Relaxed structures from a DFT study of these cases:
- H2 adsorbed on amorphous Ta2O5 with 4.7 OH per nm², carrying the product of Mo(CO)6 → Mo(CO)5* + CO
- the reaction Mo(CO)5* + H2 → Mo(CO)5(H2) (which leaves the surface) on amorphous Ta2O5 with 4.7 OH per nm², carrying the product of Mo(CO)6 → Mo(CO)5* + CO
- the reaction Mo(CO)5* + H2 → Mo(CO)4(H2)* + CO on amorphous Ta2O5 with 4.7 OH per nm², carrying the product of Mo(CO)6 → Mo(CO)5* + CO

They can include metastable forms and reference structures, such as a clean host or a free molecule. Learned potentials proposed many of the starting structures, and made any amorphous part.

A slab (C5H14MoO71Ta24), relaxed in r2SCAN+rVV10 with the first 49 atoms held:
115
Lattice="11.1278 0 0 -0.443 11.4116 0 0 0 30" pbc="T T F"
H 3.724 9.519 6
H 2.882 7.387 6.176
O 2.842 9.295 6.318
O 2.924 6.495 6.567
H 0.595 9.244 6.573
H 1.854 0.684 7.546
O 0.745 9.534 7.479
H 6.773 5.905 7.679
O 9.882 7.999 7.74
O 7.698 6.181 7.752
O 4.599 10.292 7.785
O 2.536 0.328 8.125
O 4.84 5.154 8.054
Ta 2.679 9.712 8.248
Ta 3.183 6.081 8.387
O 7.596 0.341 8.471
O 9.711 10.951 8.577
H 5.228 4.592 8.747
O 1.61 5.16 8.701
O 10.525 2.332 8.774
O 10.202 5.142 8.752
Ta 9.133 6.652 8.841
O 3.209 7.957 8.753
Ta 5.841 0.005 9.033
O 1.934 2.64 8.963
Ta 10.502 9.309 9.037
O 4.866 1.625 9.154
Ta 9.224 1.087 9.33
Ta 0.372 3.85 9.551
O 7.918 2.576 9.663
O 1.227 9.526 9.707
Ta 3.028 1.444 9.814
O 8.508 8.423 9.819
O 3.427 10.754 9.916
O -0.254 7.551 10.128
O 3.652 5.792 10.381
O 8.093 5.994 10.474
O 5.946 4.169 10.618
O 5.814 10.594 10.649
Ta 7.89 4.029 10.814
O 9.86 3.814 10.904
O 9.649 0.663 11.041
O 5.704 8.032 10.97
O 10.435 9.963 11.014
O 1.763 1.004 11.234
O 3.557 2.826 11.165
O 1.224 3.877 11.188
Ta 7.494 7.897 11.373
O 2.809 8.551 11.393
Ta 0.806 8.438 11.547
Ta 4.327 4.611 11.55
Ta 4.365 9.534 11.607
Ta 0.237 0.003 12.213
O 1.241 6.758 12.418
O 7.722 9.403 12.466
O -0.055 2.041 12.553
O 8.003 3.515 12.588
O 3.723 11.155 12.577
Ta 1.952 2.701 12.714
O 10.22 8.087 12.731
O 0.993 9.977 12.718
O 5.377 5.509 12.881
Ta 10.018 3.584 12.999
O 2.927 4.582 12.957
O 9.985 5.424 13
O 7.698 6.82 13
O 4.858 8.984 13.335
O 1.603 0.862 13.717
O 3.555 2.261 13.702
O 9.738 11.1 13.702
O 0.806 3.907 13.863
Ta 1.707 5.804 13.991
Ta 9.652 7.008 14.1
Ta 3.438 0.362 14.157
O 3.055 7.126 14.24
Ta 8.235 10.145 14.16
O 6.794 11.336 14.234
Ta 6.503 5.92 14.32
O 9.389 3.193 14.766
O 0.155 6.65 14.933
O 8.664 8.468 14.981
O 2.935 10.003 15.015
Ta 4.051 8.49 15.079
O 6.304 4.241 15.23
O 8.332 5.677 15.15
O 5.64 7.168 15.3
O 4.938 0.756 15.385
O 2.345 5.257 15.843
Ta 8.011 3.778 15.928
O 5.512 9.662 16.039
Ta 6.599 0.322 16.067
O 8.066 10.748 16.176
O 2.457 1.005 16.297
O 7.406 2.03 16.307
H 2.778 6.027 16.257
H 6.114 9.07 16.506
C 2.429 2.105 16.685
O 3.413 7.814 16.816
H 8.45 10.276 16.919
O 10.367 2.635 17.432
C 0.235 3.22 17.414
H 2.889 8.302 17.454
Mo 2.144 3.842 17.587
O 8.304 4.462 17.656
O 6.35 0.087 17.949
C 4.175 4.031 17.929
O 5.281 3.995 18.214
H 5.79 7.634 18.153
H 8.534 3.943 18.431
H 5.526 10.777 18.45
H 6.45 7.755 18.478
C 1.615 5.525 18.703
C 2.121 2.803 19.25
O 1.286 6.39 19.37
O 2.11 2.185 20.225

A slab (C5H12MoO71Ta24), relaxed in r2SCAN+rVV10 with the first 49 atoms held:
113
Lattice="11.1278 0 0 -0.443 11.4116 0 0 0 30" pbc="T T F"
H 3.724 9.519 6
H 2.882 7.387 6.176
O 2.842 9.295 6.318
O 2.924 6.495 6.567
H 0.595 9.244 6.573
H 1.854 0.684 7.546
O 0.745 9.534 7.479
H 6.773 5.905 7.679
O 9.882 7.999 7.74
O 7.698 6.181 7.752
O 4.599 10.292 7.785
O 2.536 0.328 8.125
O 4.84 5.154 8.054
Ta 2.679 9.712 8.248
Ta 3.183 6.081 8.387
O 7.596 0.341 8.471
O 9.711 10.951 8.577
H 5.228 4.592 8.747
O 1.61 5.16 8.701
O 10.525 2.332 8.774
O 10.202 5.142 8.752
Ta 9.133 6.652 8.841
O 3.209 7.957 8.753
Ta 5.841 0.005 9.033
O 1.934 2.64 8.963
Ta 10.502 9.309 9.037
O 4.866 1.625 9.154
Ta 9.224 1.087 9.33
Ta 0.372 3.85 9.551
O 7.918 2.576 9.663
O 1.227 9.526 9.707
Ta 3.028 1.444 9.814
O 8.508 8.423 9.819
O 3.427 10.754 9.916
O -0.254 7.551 10.128
O 3.652 5.792 10.381
O 8.093 5.994 10.474
O 5.946 4.169 10.618
O 5.814 10.594 10.649
Ta 7.89 4.029 10.814
O 9.86 3.814 10.904
O 9.649 0.663 11.041
O 5.704 8.032 10.97
O 10.435 9.963 11.014
O 1.763 1.004 11.234
O 3.557 2.826 11.165
O 1.224 3.877 11.188
Ta 7.494 7.897 11.373
O 2.809 8.551 11.393
Ta 0.807 8.434 11.55
Ta 4.327 4.615 11.553
Ta 4.367 9.531 11.611
Ta 0.233 0.002 12.214
O 1.249 6.763 12.438
O -0.053 2.042 12.545
O 7.723 9.404 12.463
O 8.012 3.519 12.593
O 3.723 11.156 12.574
Ta 1.958 2.696 12.71
O 10.219 8.087 12.725
O 0.991 9.976 12.719
O 5.372 5.537 12.868
Ta 10.03 3.586 12.988
O 2.931 4.579 12.963
O 10.001 5.426 12.994
O 7.704 6.82 12.99
O 4.847 8.983 13.344
O 1.596 0.859 13.713
O 3.552 2.255 13.7
O 9.724 11.109 13.699
O 0.81 3.901 13.863
Ta 1.704 5.793 14.009
Ta 9.654 7.008 14.095
Ta 3.428 0.351 14.151
Ta 8.227 10.142 14.16
O 6.754 11.29 14.236
Ta 6.495 5.94 14.314
O 3.069 7.1 14.258
O 9.415 3.178 14.771
O 0.153 6.658 14.933
O 8.661 8.465 14.976
O 2.919 10.001 15.011
O 8.33 5.676 15.124
Ta 4.034 8.484 15.09
O 6.286 4.271 15.22
O 5.661 7.204 15.3
O 4.906 0.751 15.4
Ta 8.014 3.772 15.878
O 2.304 5.261 15.88
Ta 6.574 0.318 16.068
O 5.458 9.661 16.1
O 7.404 2.015 16.228
O 8.038 10.733 16.178
O 2.398 1.048 16.287
H 2.694 6.061 16.286
H 6.112 9.062 16.48
C 2.436 2.136 16.699
O 3.356 7.787 16.797
H 8.441 10.284 16.925
O 8.464 4.345 17.595
H 3.062 8.272 17.57
Mo 2.356 3.87 17.671
C 4.413 3.994 17.785
O 6.348 0.152 17.957
C 0.449 3.325 17.986
O 5.523 3.92 18.049
H 8.993 3.844 18.23
O 10.606 2.807 18.35
H 5.533 10.877 18.51
C 2.102 5.569 18.844
C 2.607 2.817 19.302
O 1.936 6.45 19.552
O 2.76 2.185 20.255

A slab (C5H12MoO71Ta24), relaxed in r2SCAN+rVV10 with the first 49 atoms held:
113
Lattice="11.1278 0 0 -0.443 11.4116 0 0 0 30" pbc="T T F"
H 3.724 9.519 6
H 2.882 7.387 6.176
O 2.842 9.295 6.318
O 2.924 6.495 6.567
H 0.595 9.244 6.573
H 1.854 0.684 7.546
O 0.745 9.534 7.479
H 6.773 5.905 7.679
O 9.882 7.999 7.74
O 7.698 6.181 7.752
O 4.599 10.292 7.785
O 2.536 0.328 8.125
O 4.84 5.154 8.054
Ta 2.679 9.712 8.248
Ta 3.183 6.081 8.387
O 7.596 0.341 8.471
O 9.711 10.951 8.577
H 5.228 4.592 8.747
O 1.61 5.16 8.701
O 10.525 2.332 8.774
O 10.202 5.142 8.752
Ta 9.133 6.652 8.841
O 3.209 7.957 8.753
Ta 5.841 0.005 9.033
O 1.934 2.64 8.963
Ta 10.502 9.309 9.037
O 4.866 1.625 9.154
Ta 9.224 1.087 9.33
Ta 0.372 3.85 9.551
O 7.918 2.576 9.663
O 1.227 9.526 9.707
Ta 3.028 1.444 9.814
O 8.508 8.423 9.819
O 3.427 10.754 9.916
O -0.254 7.551 10.128
O 3.652 5.792 10.381
O 8.093 5.994 10.474
O 5.946 4.169 10.618
O 5.814 10.594 10.649
Ta 7.89 4.029 10.814
O 9.86 3.814 10.904
O 9.649 0.663 11.041
O 5.704 8.032 10.97
O 10.435 9.963 11.014
O 1.763 1.004 11.234
O 3.557 2.826 11.165
O 1.224 3.877 11.188
Ta 7.494 7.897 11.373
O 2.809 8.551 11.393
Ta 4.33 4.607 11.545
Ta 0.818 8.447 11.538
Ta 4.37 9.534 11.624
Ta 0.241 0.005 12.212
O 1.254 6.728 12.373
O 7.746 9.395 12.469
O -0.066 2.033 12.556
O 7.988 3.523 12.584
O 3.741 11.192 12.572
Ta 1.936 2.71 12.716
O 1.013 9.99 12.702
O 10.29 8.093 12.787
O 2.927 4.603 12.943
O 5.39 5.484 12.895
Ta 10.016 3.587 13
O 9.969 5.438 12.991
O 7.73 6.831 13.005
O 4.832 8.978 13.34
O 1.617 0.873 13.718
O 3.532 2.315 13.746
O 9.751 11.093 13.708
O 0.779 3.921 13.818
Ta 1.72 5.843 13.964
Ta 9.682 6.992 14.118
Ta 3.461 0.393 14.151
Ta 8.25 10.137 14.17
O 6.801 11.316 14.236
Ta 6.528 5.934 14.313
O 2.988 7.2 14.292
O 9.361 3.217 14.75
O 0.189 6.559 14.976
O 8.687 8.458 14.986
O 2.935 10.065 15.039
Ta 4.03 8.538 15.142
O 8.353 5.69 15.17
O 5.654 7.197 15.243
O 6.314 4.269 15.278
O 4.959 0.795 15.376
H 3.397 4.528 15.386
O 2.577 4.963 15.654
Ta 8.019 3.805 15.971
Ta 6.614 0.343 16.067
O 5.512 9.683 16.06
O 8.074 10.748 16.182
O 7.426 2.039 16.301
O 2.463 1.046 16.384
H 6.115 9.09 16.522
C 2.412 2.122 16.816
O 3.502 7.865 16.856
H 8.473 10.302 16.933
H 3.264 6.941 16.994
O 10.239 2.843 17.305
C 0.161 3.337 17.291
Mo 2.043 3.927 17.579
O 8.136 4.499 17.714
O 6.332 0.119 17.944
C 4.017 4.181 18.196
C 1.293 5.728 18.314
H 5.433 10.83 18.413
H 8.561 4.135 18.493
O 5.067 4.207 18.642
O 0.768 6.64 18.753
C 1.781 3.116 19.352
O 1.63 2.632 20.386
